Relaxed structures from a DFT study of one Sr atom on free-standing pristine graphene

They can include metastable forms and reference structures, such as a clean host or a free molecule. Learned potentials proposed many of the starting structures, and made any amorphous part.

A slab (C72Sr), relaxed in r2SCAN+rVV10:
73
Lattice="14.7285 0 0 -7.3642 12.7552 0 0 0 14" pbc="T T F"
C 1.232 0.732 5.749
C 13.494 0.731 5.749
C -0.001 1.444 5.748
C 3.686 0.729 5.801
C 6.137 0.728 5.821
C 8.589 0.727 5.821
C 11.041 0.728 5.801
C 2.46 1.441 5.788
C 4.91 1.438 5.814
C 7.363 1.437 5.823
C 9.815 1.438 5.815
C 12.266 1.441 5.788
C -0.001 2.862 5.786
C 2.457 2.858 5.798
C 4.91 2.855 5.817
C 7.363 2.854 5.824
C 9.817 2.854 5.818
C 12.27 2.858 5.799
C -1.231 3.567 5.798
C 1.228 3.567 5.798
C 3.683 3.564 5.813
C 6.136 3.563 5.823
C 8.589 3.563 5.823
C 11.043 3.564 5.813
C -1.229 4.982 5.812
C 1.227 4.982 5.812
C 3.681 4.981 5.819
C 6.136 4.98 5.824
C 8.591 4.98 5.824
C 11.045 4.981 5.819
C -2.457 5.69 5.819
C -0.001 5.69 5.816
C 2.455 5.69 5.819
C 4.908 5.688 5.823
C 7.363 5.688 5.824
C 9.817 5.688 5.823
C -2.455 7.106 5.823
C -0.001 7.106 5.823
C 2.454 7.106 5.823
C 4.907 7.104 5.821
C 7.363 7.104 5.819
C 9.819 7.105 5.821
C -3.683 7.813 5.821
C -1.229 7.815 5.824
C 1.226 7.814 5.824
C 3.68 7.813 5.821
C 6.135 7.812 5.816
C 8.591 7.812 5.816
C -3.681 9.23 5.816
C -1.228 9.231 5.824
C 1.226 9.231 5.824
C 3.679 9.23 5.816
C 6.134 9.227 5.803
C 8.592 9.227 5.803
C -4.908 9.936 5.803
C -2.455 9.94 5.819
C -0.001 9.94 5.824
C 2.452 9.939 5.819
C 4.905 9.936 5.803
C 7.363 9.932 5.792
C -4.904 11.353 5.791
C -2.453 11.357 5.816
C -0.001 11.357 5.824
C 2.451 11.356 5.816
C 4.902 11.353 5.791
C 7.363 11.35 5.752
C -6.133 12.063 5.751
C -3.679 12.066 5.802
C -1.227 12.067 5.821
C 1.225 12.067 5.821
C 3.676 12.066 5.802
C 6.129 12.062 5.751
Sr -0.002 0.023 8.252

A slab (C72Sr), relaxed in r2SCAN+rVV10:
73
Lattice="14.7285 0 0 -7.3642 12.7552 0 0 0 14" pbc="T T F"
C 1.218 0.687 5.748
C -0.016 1.399 5.748
C 2.451 1.399 5.75
C -0.015 2.823 5.749
C 2.451 2.824 5.749
C 1.218 3.536 5.748
C 3.679 0.69 5.789
C 6.13 0.693 5.812
C 8.582 0.694 5.819
C 11.034 0.693 5.812
C 13.485 0.69 5.787
C 4.904 1.402 5.799
C 7.356 1.403 5.817
C 9.808 1.403 5.817
C 12.259 1.402 5.798
C 4.905 2.821 5.798
C 7.356 2.82 5.815
C 9.808 2.82 5.815
C 12.259 2.82 5.798
C -1.244 3.533 5.786
C 3.679 3.533 5.787
C 6.129 3.53 5.81
C 8.582 3.529 5.817
C 11.034 3.53 5.81
C -1.24 4.95 5.797
C 6.129 4.947 5.812
C 8.582 4.946 5.818
C 11.036 4.947 5.813
C 1.218 4.954 5.786
C 3.675 4.95 5.796
C -2.466 5.656 5.81
C -0.012 5.659 5.796
C 2.447 5.659 5.796
C 4.902 5.656 5.809
C 7.355 5.655 5.817
C 9.809 5.655 5.818
C -2.465 7.073 5.815
C -0.01 7.074 5.808
C 2.446 7.074 5.808
C 4.9 7.073 5.814
C 7.355 7.072 5.818
C 9.81 7.072 5.819
C -3.692 7.78 5.818
C -1.238 7.782 5.814
C 1.218 7.782 5.811
C 3.674 7.782 5.814
C 6.127 7.78 5.817
C 8.582 7.78 5.819
C -3.691 9.197 5.817
C -1.237 9.198 5.817
C 1.218 9.198 5.817
C 3.672 9.198 5.817
C 6.126 9.197 5.816
C 8.582 9.196 5.815
C -4.919 9.904 5.812
C -2.464 9.905 5.816
C -0.01 9.906 5.818
C 2.445 9.906 5.819
C 4.899 9.905 5.816
C 7.354 9.904 5.811
C -4.917 11.319 5.799
C -2.462 11.322 5.812
C -0.009 11.323 5.819
C 2.445 11.323 5.82
C 4.898 11.322 5.811
C 7.352 11.319 5.798
C -6.147 12.024 5.787
C -3.689 12.028 5.8
C -1.236 12.032 5.815
C 1.218 12.032 5.82
C 3.671 12.031 5.815
C 6.124 12.028 5.798
Sr 1.215 2.109 8.252

A slab (C72Sr), relaxed in r2SCAN+rVV10:
73
Lattice="14.7285 0 0 -7.3642 12.7552 0 0 0 14" pbc="T T F"
C 13.506 0.713 5.749
C 12.272 1.425 5.75
C 4.908 11.331 5.748
C 3.675 12.044 5.749
C 6.141 12.044 5.749
C 1.231 0.71 5.809
C 3.682 0.709 5.837
C 6.134 0.709 5.837
C 8.586 0.709 5.81
C 11.039 0.712 5.75
C 0.005 1.422 5.793
C 2.455 1.419 5.828
C 4.908 1.418 5.84
C 7.36 1.418 5.828
C 9.811 1.422 5.794
C 0.002 2.839 5.807
C 2.455 2.836 5.83
C 4.908 2.835 5.839
C 7.362 2.835 5.831
C 9.815 2.839 5.807
C 12.273 2.843 5.792
C -1.227 3.548 5.806
C 1.228 3.545 5.824
C 3.681 3.544 5.837
C 6.135 3.544 5.837
C 8.588 3.545 5.824
C 11.043 3.548 5.806
C -1.228 4.963 5.822
C 1.226 4.962 5.83
C 3.681 4.961 5.835
C 6.136 4.961 5.836
C 8.59 4.962 5.83
C 11.045 4.963 5.822
C -2.456 5.671 5.826
C 0 5.671 5.829
C 2.453 5.669 5.833
C 4.908 5.669 5.834
C 7.362 5.669 5.833
C 9.816 5.67 5.829
C -2.456 7.087 5.834
C -0.001 7.087 5.833
C 2.452 7.085 5.829
C 4.908 7.085 5.825
C 7.364 7.086 5.829
C 9.818 7.087 5.833
C -3.684 7.795 5.836
C -1.229 7.795 5.836
C 1.226 7.794 5.829
C 3.68 7.793 5.821
C 6.136 7.793 5.821
C 8.59 7.794 5.829
C -3.683 9.212 5.837
C -1.229 9.212 5.837
C 1.224 9.211 5.824
C 3.679 9.208 5.804
C 6.137 9.208 5.804
C 8.592 9.211 5.824
C -4.91 9.921 5.83
C -2.456 9.921 5.839
C -0.003 9.92 5.83
C 2.45 9.917 5.806
C 4.908 9.913 5.79
C 7.365 9.917 5.806
C -4.908 11.338 5.828
C -2.456 11.338 5.84
C -0.003 11.338 5.828
C 2.447 11.334 5.793
C 7.37 11.334 5.793
C -6.134 12.047 5.809
C -3.682 12.048 5.837
C -1.23 12.047 5.837
C 1.221 12.046 5.81
Sr 4.908 12.753 8.252
